Relaxed surfaces of CoLiBeSi (F-43m)

Miller indices refer to the conventional cell with roughly a = 5.4 Å. A slab's termination, or an adsorbate's site, needn't be the most stable one. Unless it was free, the lattice is the bulk crystal's, which may come from another functional.

A (111) slab (5 Be, 5 Co, 5 Li and 5 Si atoms), relaxed in r2SCAN with the first 8 atoms held:
20
Lattice="3.8292 0 0 -1.9146 3.3162 0 0 0 28.9111" pbc="T T F"
Si 1.915 1.105 11.72
Li 0 0 12.501
Be 0 2.211 13.283
Co 1.915 1.105 14.065
Si 0 0 14.846
Li 0 2.211 15.628
Be 1.915 1.105 16.41
Co 0 0 17.191
Be 1.915 1.105 7.256
Si 0 2.211 7.993
Co 0 0 8.053
Li 1.915 1.105 9.4
Be 0 0 10.289
Co 0 2.211 10.878
Si 0 2.211 18.005
Li 1.915 1.105 18.669
Be 0 0 19.576
Co 0 2.211 20.399
Si 1.915 1.105 20.933
Li 0 0 22.137

A (110) slab (7 Be, 7 Co, 7 Li and 7 Si atoms), relaxed in r2SCAN:
28
Lattice="3.8292 0 0 0 5.4153 0 0 0 25.5477" pbc="T T F"
Li 0 2.647 6.197
Si 1.915 4.181 7.104
Co 0 5.371 7.066
Be 1.915 1.233 7.266
Si 0 1.461 8.72
Be 0 3.972 8.74
Co 1.915 2.738 8.968
Li 1.915 0.016 9.09
Co 0 0.019 10.837
Li 0 2.695 10.781
Be 1.915 1.376 10.94
Si 1.915 4.058 10.918
Li 1.915 0.012 12.774
Si 0 1.367 12.774
Co 1.915 2.706 12.774
Be 0 4.06 12.774
Be 1.915 1.376 14.608
Si 1.915 4.058 14.63
Co 0 0.019 14.711
Li 0 2.695 14.767
Li 1.915 0.016 16.457
Co 1.915 2.738 16.58
Si 0 1.461 16.828
Be 0 3.972 16.807
Be 1.915 1.233 18.281
Si 1.915 4.181 18.443
Co 0 5.371 18.482
Li 0 2.647 19.351

A (331) slab (9 Be, 9 Co, 9 Li and 9 Si atoms), relaxed in r2SCAN with the first 14 atoms held:
36
Lattice="3.8292 0 0 1.9146 8.3456 0 0 0 24.9307" pbc="T T F"
Li 3.829 3.514 10.447
Be 1.915 2.196 10.757
Co 3.829 0.878 11.068
Si 3.829 7.906 11.378
Li 1.915 6.589 11.689
Be 3.829 5.271 11.999
Co 1.915 3.953 12.31
Si 3.829 2.635 12.621
Li 1.915 1.318 12.931
Be 0 0 13.242
Co 3.829 7.028 13.552
Si 1.915 5.71 13.863
Li 3.829 4.392 14.174
Be 1.915 3.075 14.484
Li 1.915 5.407 7.114
Be 1.915 1.208 7.231
Co 1.915 8.267 7.405
Si 3.829 7.127 7.679
Si 3.829 2.025 8.182
Be 3.829 4.356 8.468
Co 1.915 3.058 8.676
Li 1.915 0.532 9.265
Be 1.915 7.294 9.335
Co 3.829 6.188 9.843
Si 1.915 4.9 9.954
Co 3.829 1.793 14.798
Si 1.915 0.553 15.201
Li 1.915 7.443 15.288
Be 3.829 6.116 15.725
Co 1.915 4.814 16.126
Si 3.829 3.554 16.255
Be 3.829 0.666 16.748
Co 3.829 7.798 17.151
Li 1.915 2.236 17.299
Si 1.915 6.733 17.51
Li 3.829 5.193 18.18
